Relaxed structures: I4/mmm Ba2PbO4(110) on Fm-3m SrO(100)

3 cells of Ba2PbO4(110) on 9 of SrO(100), with [3-31] along [011]; the film is strained by +2.1% and −3.5% in the plane and +0.6% along its normal. The learned potential PET-MAD placed the film on the substrate, for up to three pairs of terminations. DFT then relaxed up to 6 Å on each side of the interface, with the rest of the substrate held and the rest of the film rigid, and the same atoms of each slab alone.

The interface (36 Ba, 135 O, 18 Pb and 63 Sr atoms), relaxed in r2SCAN+rVV10:
252
Lattice="-10.9224 0 0 -3.6408 -10.9224 0 0 0 48" pbc="T T F"
Sr -10.923 -7.282 6.524
Sr -7.282 -7.282 6.524
Sr -3.641 -7.282 6.524
Sr -10.923 -3.641 6.524
Sr -7.282 -3.641 6.524
Sr -3.641 -3.641 6.524
Sr -7.282 0 6.524
Sr -3.641 0 6.524
Sr 0 0 6.524
O -12.744 -9.106 6.595
O -9.103 -9.106 6.595
O -5.462 -9.106 6.595
O -9.103 -5.466 6.595
O -5.462 -5.466 6.595
O -1.822 -5.466 6.595
O -9.103 -1.825 6.595
O -5.462 -1.825 6.595
O -1.821 -1.825 6.595
O -10.924 -10.921 9.075
O -7.283 -10.921 9.075
O -3.642 -10.921 9.075
Sr -12.742 -9.1 9.074
Sr -9.102 -9.1 9.074
Sr -5.461 -9.1 9.074
O -10.924 -7.28 9.075
O -7.283 -7.28 9.075
O -3.642 -7.28 9.075
Sr -9.102 -5.46 9.074
Sr -5.461 -5.46 9.074
Sr -1.82 -5.46 9.074
O -10.924 -3.639 9.075
O -7.283 -3.639 9.075
O -3.642 -3.639 9.075
Sr -9.102 -1.819 9.074
Sr -5.461 -1.819 9.074
Sr -1.82 -1.819 9.074
O -12.743 -9.102 11.655
O -9.102 -9.102 11.655
O -5.461 -9.102 11.655
Sr -10.922 -7.282 11.655
Sr -7.282 -7.282 11.655
Sr -3.641 -7.282 11.655
O -9.102 -5.461 11.655
O -5.461 -5.461 11.655
O -1.82 -5.461 11.655
Sr -10.922 -3.641 11.655
Sr -7.282 -3.641 11.655
Sr -3.641 -3.641 11.655
O -9.102 -1.82 11.655
O -5.461 -1.82 11.655
O -1.82 -1.82 11.655
Sr -7.282 0 11.655
Sr -3.641 0 11.655
Sr 0 0 11.655
Sr -12.743 -9.102 14.23
Sr -9.102 -9.102 14.23
Sr -5.461 -9.102 14.23
O -10.922 -7.282 14.23
O -7.282 -7.282 14.23
O -3.641 -7.282 14.23
Sr -9.102 -5.461 14.23
Sr -5.461 -5.461 14.23
Sr -1.82 -5.461 14.23
O -10.922 -3.641 14.23
O -7.282 -3.641 14.23
O -3.641 -3.641 14.23
Sr -9.102 -1.82 14.23
Sr -5.461 -1.82 14.23
Sr -1.82 -1.82 14.23
O -7.282 0 14.23
O -3.641 0 14.23
O 0 0 14.23
O -12.743 -9.102 16.804
O -9.102 -9.102 16.804
O -5.461 -9.102 16.804
Sr -10.922 -7.282 16.804
Sr -7.282 -7.282 16.804
Sr -3.641 -7.282 16.804
O -9.102 -5.461 16.804
O -5.461 -5.461 16.804
O -1.82 -5.461 16.804
Sr -10.922 -3.641 16.804
Sr -7.282 -3.641 16.804
Sr -3.641 -3.641 16.804
O -9.102 -1.82 16.804
O -5.461 -1.82 16.804
O -1.82 -1.82 16.804
Sr -7.282 0 16.804
Sr -3.641 0 16.804
Sr 0 0 16.804
Sr -5.47 -9.1 19.326
O -3.648 -7.318 19.316
O -10.901 -3.644 19.323
O -7.289 -10.916 19.357
O -3.668 -10.887 19.424
Sr -12.732 -9.088 19.376
Sr -9.101 -9.082 19.4
O -10.908 -7.268 19.381
O -7.247 -7.319 19.397
Sr -9.072 -5.476 19.378
Sr -12.72 -5.445 19.368
Sr -5.433 -5.449 19.367
O -7.275 -3.619 19.366
O -3.627 -3.628 19.418
Sr -9.105 -1.807 19.389
Sr -5.467 -1.834 19.384
Sr -1.833 -1.832 19.388
O -7.278 -0.001 19.366
Sr -3.539 -7.207 21.838
O -5.378 -5.477 21.802
Sr -11.006 -10.837 21.914
O -12.739 -9.082 21.925
O -12.662 -5.468 21.931
O -8.978 -5.48 21.913
Sr -7.228 -3.708 21.907
Sr -10.909 -3.622 21.858
O -1.836 -1.809 21.891
Sr -3.692 -0.046 21.889
Sr -3.706 -10.892 21.995
O -9.084 -9.087 21.986
Sr -7.208 -7.25 22.028
Sr -10.83 -7.237 22.007
O -9.139 -1.775 21.988
O -5.613 -1.815 22.014
Sr -3.577 -3.682 22.149
O -5.594 -9.21 22.302
O -3.838 -7.612 24.088
O -10.655 -3.748 24.201
O -4.18 -0.591 24.16
O -6.376 -3.7 24.317
Pb -5.924 -1.686 24.402
O -7.383 -0.107 24.429
O -10.767 -7.048 24.541
Pb -5.389 -8.966 24.615
O -4.05 -10.672 24.661
O -6.973 -7.467 24.654
O -2.783 -4.077 24.686
Ba -9.509 -1.633 24.722
Pb -11.964 -5.275 24.839
Ba -8.951 -9.255 24.914
Ba -12.824 -8.812 24.988
Ba -8.55 -5.244 24.992
Ba -2.232 -1.613 25.208
Ba -4.737 -5.648 25.254
O -6.682 -10.06 26.329
O -13.011 -6.463 26.363
O -8.141 -2.85 26.446
O -5.671 -1.332 26.543
O -4.673 -8.265 26.608
O -10.823 -4.857 26.68
O -9.308 -9.323 27.757
Pb -4.382 -0.134 27.818
O -12.886 -9.101 27.919
Pb -3.275 -7.361 27.925
O -8.15 -5.507 27.877
Pb -9.42 -3.694 27.885
Ba -4.55 -10.65 28.044
Ba -6.81 -7.7 27.999
Ba -10.71 -7.103 28.019
Ba -5.976 -3.486 28.03
O -10.592 -1.908 27.984
O -3.028 -1.746 28.003
Ba -7.881 -0.408 27.974
O -4.486 -5.566 28.054
Ba -1.983 -4.037 28.125
O -6.905 -10.094 29.486
O -4.473 -8.272 29.481
O -12.973 -6.453 29.486
O -10.541 -4.632 29.481
O -8.118 -2.812 29.486
O -5.687 -0.991 29.481
O -4.431 -10.91 31.015
Ba -9.178 -9.409 31.017
Pb -5.687 -9.181 31.015
Ba -13.119 -8.954 31.017
O -6.946 -7.455 31.011
O -10.499 -7.269 31.015
Ba -4.324 -5.768 31.017
Pb -11.755 -5.54 31.015
Ba -8.265 -5.313 31.017
O -2.092 -3.814 31.011
O -5.645 -3.628 31.015
Ba -10.392 -2.127 31.017
Pb -6.9 -1.899 31.015
Ba -3.41 -1.672 31.017
O -8.16 -0.174 31.011
O -6.901 -10.093 32.547
O -12.969 -6.452 32.547
O -8.114 -2.811 32.547
O -4.477 -8.273 32.552
O -10.545 -4.632 32.552
O -5.691 -0.992 32.552
Ba -4.624 -10.774 34.083
O -9.373 -9.276 34.077
O -12.927 -9.089 34.081
Ba -6.751 -7.589 34.082
Pb -3.26 -7.361 34.081
Ba -10.692 -7.133 34.083
O -4.519 -5.635 34.077
O -8.072 -5.448 34.081
Ba -1.897 -3.948 34.082
Pb -9.328 -3.72 34.081
Ba -5.838 -3.493 34.083
O -10.587 -1.994 34.077
O -3.218 -1.808 34.081
Ba -7.965 -0.307 34.082
Pb -4.473 -0.079 34.081
O -6.905 -10.094 35.617
O -4.473 -8.272 35.613
O -12.973 -6.453 35.617
O -10.541 -4.632 35.613
O -8.118 -2.812 35.617
O -5.687 -0.991 35.613
Ba -9.205 -9.477 37.138
Ba -13.151 -8.94 37.149
Ba -4.351 -5.836 37.138
Ba -8.296 -5.3 37.149
Ba -10.419 -2.195 37.138
Ba -3.442 -1.659 37.149
Pb -5.685 -9.194 37.18
O -6.918 -7.433 37.221
O -10.479 -7.285 37.184
Pb -11.753 -5.553 37.18
O -2.064 -3.792 37.221
O -5.624 -3.644 37.184
Pb -6.899 -1.912 37.18
O -8.132 -0.151 37.221
O -0.77 -0.004 37.184
O -7.013 -10.233 38.518
O -13.081 -6.593 38.518
O -8.227 -2.952 38.518
O -4.527 -8.354 38.83
O -10.595 -4.713 38.83
O -5.74 -1.072 38.83
Ba -4.534 -10.77 40.138
Ba -6.749 -7.541 40.13
Ba -10.602 -7.13 40.138
Ba -1.895 -3.901 40.13
Ba -5.748 -3.489 40.138
Ba -7.963 -0.26 40.13
O -9.49 -9.444 40.211
O -4.636 -5.803 40.211
O -10.704 -2.162 40.211
Pb -7.972 -10.896 40.323
O -13.145 -9.16 40.303
Pb -3.118 -7.255 40.323
O -8.29 -5.519 40.303
Pb -9.186 -3.614 40.323
O -3.436 -1.878 40.303
O -6.512 -9.791 41.36
O -12.58 -6.15 41.36
O -7.726 -2.509 41.36

The strained slab of I4/mmm Ba2PbO4(110) alone (36 Ba, 72 O and 18 Pb atoms), relaxed in r2SCAN+rVV10:
126
Lattice="-10.9224 0 0 -3.6408 -10.9224 0 0 0 30.72" pbc="T T F"
O -4.027 -7.917 6.567
O -10.096 -4.275 6.567
O -5.241 -0.635 6.567
Pb -5.463 -9.017 7.617
O -10.656 -7.288 7.63
Pb -11.532 -5.375 7.618
O -5.805 -3.65 7.625
Pb -6.677 -1.736 7.617
O -0.948 -0.007 7.63
O -6.981 -7.562 7.746
O -2.127 -3.921 7.748
Ba -9.097 -9.302 7.784
Ba -12.947 -8.883 7.778
Ba -4.243 -5.662 7.785
Ba -8.093 -5.243 7.777
Ba -10.31 -2.02 7.786
Ba -3.238 -1.602 7.777
O -8.193 -0.28 7.75
O -6.872 -10.106 9.106
O -12.94 -6.465 9.106
O -8.085 -2.825 9.106
O -4.487 -8.368 9.402
O -10.556 -4.727 9.403
O -5.697 -1.092 9.402
O -9.278 -9.205 10.693
Pb -3.181 -7.317 10.737
O -4.421 -5.562 10.695
Pb -9.249 -3.676 10.737
O -10.488 -1.92 10.694
Pb -4.394 -0.036 10.737
Ba -4.587 -10.706 10.779
O -12.814 -9.037 10.758
Ba -6.706 -7.612 10.77
Ba -10.655 -7.065 10.778
O -7.96 -5.396 10.759
Ba -1.852 -3.971 10.771
Ba -5.801 -3.425 10.78
O -3.103 -1.754 10.761
Ba -7.919 -0.329 10.769
O -6.832 -10.031 12.296
O -4.401 -8.21 12.292
O -12.9 -6.39 12.296
O -10.469 -4.569 12.292
O -8.046 -2.749 12.296
O -5.615 -0.928 12.292
O -4.359 -10.847 13.825
Ba -9.106 -9.347 13.827
Pb -5.615 -9.118 13.825
Ba -13.047 -8.891 13.828
O -6.874 -7.393 13.822
O -10.427 -7.206 13.825
Ba -4.252 -5.706 13.827
Pb -11.683 -5.478 13.825
Ba -8.193 -5.25 13.828
O -2.019 -3.752 13.822
O -5.573 -3.566 13.825
Ba -10.32 -2.065 13.827
Pb -6.828 -1.837 13.825
Ba -3.338 -1.61 13.828
O -8.088 -0.111 13.822
O -6.829 -10.03 15.357
O -4.405 -8.211 15.362
O -12.896 -6.389 15.357
O -10.473 -4.57 15.362
O -8.042 -2.749 15.357
O -5.619 -0.929 15.362
Ba -4.552 -10.712 16.894
O -9.301 -9.213 16.888
O -12.854 -9.027 16.891
Ba -6.679 -7.526 16.893
Pb -3.187 -7.298 16.891
Ba -10.62 -7.071 16.894
O -4.447 -5.572 16.888
O -8 -5.386 16.891
Ba -1.825 -3.885 16.893
Pb -9.255 -3.657 16.891
Ba -5.765 -3.43 16.894
O -10.515 -1.931 16.888
O -3.146 -1.745 16.891
Ba -7.893 -0.244 16.893
Pb -4.401 -0.016 16.891
O -6.832 -10.031 18.428
O -4.401 -8.21 18.423
O -12.9 -6.39 18.428
O -10.469 -4.569 18.423
O -8.046 -2.749 18.428
O -5.615 -0.928 18.423
Ba -9.133 -9.414 19.949
Ba -4.279 -5.773 19.949
Ba -10.347 -2.132 19.949
O -4.339 -10.864 19.995
Pb -5.613 -9.132 19.99
Ba -13.079 -8.878 19.96
O -6.846 -7.37 20.032
O -10.407 -7.223 19.995
Pb -11.681 -5.491 19.99
Ba -8.224 -5.237 19.96
O -1.992 -3.729 20.032
O -5.552 -3.582 19.995
Pb -6.827 -1.85 19.99
Ba -3.37 -1.596 19.96
O -8.06 -0.089 20.032
O -6.941 -10.171 21.328
O -13.009 -6.53 21.328
O -8.155 -2.889 21.328
O -4.455 -8.291 21.641
O -10.523 -4.651 21.641
O -5.668 -1.01 21.641
Ba -4.462 -10.708 22.948
Ba -6.677 -7.479 22.941
Ba -10.53 -7.067 22.948
Ba -1.823 -3.838 22.941
Ba -5.676 -3.426 22.948
Ba -7.891 -0.197 22.941
O -9.418 -9.382 23.021
O -4.564 -5.741 23.021
O -10.632 -2.1 23.021
Pb -7.9 -10.834 23.134
O -13.073 -9.098 23.113
Pb -3.046 -7.193 23.134
O -8.218 -5.457 23.113
Pb -9.114 -3.552 23.134
O -3.364 -1.816 23.113
O -6.44 -9.728 24.171
O -12.508 -6.088 24.171
O -7.654 -2.447 24.171
